Relaxed structures: I41/amd Sn(110) on Fddd TiSi2(010)

6 cells of Sn(110) on 4 of TiSi2(010), with [1-10] along [001]; the film is strained by +3.1% and +0.0% in the plane and −1.0% along its normal. The learned potential PET-MAD placed the film on the substrate, for up to three pairs of terminations. DFT then relaxed up to 6 Å on each side of the interface, with the rest of the substrate held and the rest of the film rigid, and the same atoms of each slab alone.

The interface (Si48Sn36Ti24), relaxed in r2SCAN+rVV10:
108
Lattice="0 8.5082 0 -9.5545 0 0 0 0 38.4" pbc="T T F"
Si -5.982 2.115 7.595
Si -1.204 2.115 7.595
Si -8.37 6.37 7.595
Si -3.593 6.37 7.595
Ti -7.161 4.252 8.128
Ti -2.383 4.252 8.128
Ti -9.549 8.506 8.128
Ti -4.772 8.506 8.128
Si -8.36 2.13 8.87
Si -3.583 2.13 8.87
Si -5.972 6.384 8.87
Si -1.194 6.384 8.87
Si -7.164 0.001 9.274
Si -2.387 0.001 9.274
Si -9.553 4.255 9.274
Si -4.775 4.255 9.274
Ti -5.974 2.128 10.202
Ti -1.197 2.128 10.202
Ti -8.362 6.383 10.202
Ti -3.585 6.383 10.202
Si -4.778 0.001 10.885
Si -0.001 0.001 10.885
Si -7.167 4.255 10.885
Si -2.389 4.255 10.885
Si -8.364 2.126 11.442
Si -3.587 2.126 11.442
Si -5.975 6.38 11.442
Si -1.198 6.38 11.442
Ti -7.166 0.001 12.175
Ti -2.388 0.001 12.175
Ti -4.777 4.255 12.175
Ti 0 4.255 12.175
Si -5.971 2.127 12.899
Si -1.194 2.127 12.899
Si -8.36 6.381 12.899
Si -3.583 6.381 12.899
Si -4.777 0 13.521
Si 0 0 13.521
Si -7.166 4.254 13.521
Si -2.389 4.254 13.521
Ti -8.361 2.128 14.268
Ti -3.585 2.128 14.282
Ti -5.966 6.376 14.281
Ti -1.193 6.38 14.27
Si -7.163 8.503 14.915
Si -2.392 0.005 14.985
Si -9.548 4.257 14.981
Si -4.775 4.25 14.992
Si -1.2 2.14 15.541
Si -5.973 2.122 15.555
Si -8.358 6.379 15.557
Si -3.578 6.38 15.557
Ti -0.007 0.013 16.242
Ti -7.168 4.256 16.274
Ti -2.371 4.264 16.305
Ti -4.767 0.004 16.355
Si -8.399 2.173 17.04
Si -3.587 2.142 17.076
Si -5.932 6.321 17.059
Si -1.147 6.395 17.05
Si -7.278 0.061 17.423
Si -2.368 0 17.624
Si -4.793 4.229 17.685
Si -9.541 4.293 17.701
Ti -1.194 2.14 18.242
Ti -5.993 2.071 18.28
Ti -8.293 6.427 18.307
Ti -3.552 6.366 18.278
Si -7.157 4.201 18.899
Si -2.398 4.249 18.931
Si -0.074 8.498 18.866
Si -5.569 7.962 18.96
Sn -8.62 2.198 20.306
Sn -0.957 6.273 20.299
Sn -2.63 2.063 20.65
Sn -7.158 6.227 20.88
Sn -5.563 1.638 21.009
Sn -4.138 6.163 20.979
Sn -9.457 4.183 22.564
Sn -1.501 8.298 22.605
Sn -8.018 0.108 22.676
Sn -3.073 4.044 22.803
Sn -6.186 4.072 22.804
Sn -4.557 8.27 22.993
Sn -0.758 2.012 24.678
Sn -8.764 6.29 24.713
Sn -7.187 2.029 24.824
Sn -3.947 2.026 24.838
Sn -5.676 6.236 24.843
Sn -2.273 6.262 24.773
Sn -7.926 4.152 26.831
Sn -4.741 4.152 26.831
Sn -1.556 4.152 26.831
Sn -9.518 8.406 26.831
Sn -6.333 8.406 26.831
Sn -3.148 8.406 26.831
Sn -8.728 2.026 28.935
Sn -5.543 2.026 28.935
Sn -2.358 2.026 28.935
Sn -7.135 6.28 28.935
Sn -3.95 6.28 28.935
Sn -0.766 6.28 28.935
Sn -9.53 4.148 30.87
Sn -6.346 4.148 30.87
Sn -3.161 4.148 30.87
Sn -7.938 8.402 30.87
Sn -4.753 8.402 30.87
Sn -1.568 8.402 30.87

The strained slab of I41/amd Sn(110) alone (Sn36), relaxed in r2SCAN+rVV10:
36
Lattice="0 8.5082 0 -9.5545 0 0 0 0 24" pbc="T T F"
Sn -9.313 1.741 6.908
Sn -6.129 1.744 6.912
Sn -2.946 1.742 6.91
Sn -7.721 5.996 6.912
Sn -4.537 6 6.913
Sn -1.353 5.997 6.911
Sn -9.394 4.038 8.825
Sn -6.209 4.04 8.828
Sn -3.025 4.039 8.826
Sn -7.798 8.294 8.827
Sn -4.614 8.295 8.83
Sn -1.428 8.294 8.827
Sn -7.536 1.948 10.982
Sn -4.351 1.948 10.983
Sn -1.166 1.948 10.982
Sn -9.133 6.201 10.982
Sn -5.948 6.2 10.983
Sn -2.763 6.201 10.982
Sn -7.868 4.203 13.003
Sn -4.684 4.203 13.003
Sn -1.499 4.203 13.003
Sn -9.461 8.457 13.003
Sn -6.276 8.457 13.003
Sn -3.091 8.457 13.003
Sn -8.67 2.077 15.107
Sn -5.486 2.077 15.107
Sn -2.301 2.077 15.107
Sn -7.078 6.331 15.107
Sn -3.893 6.331 15.107
Sn -0.708 6.331 15.107
Sn -9.473 4.199 17.042
Sn -6.288 4.199 17.042
Sn -3.103 4.199 17.042
Sn -7.88 8.453 17.042
Sn -4.696 8.453 17.042
Sn -1.511 8.453 17.042
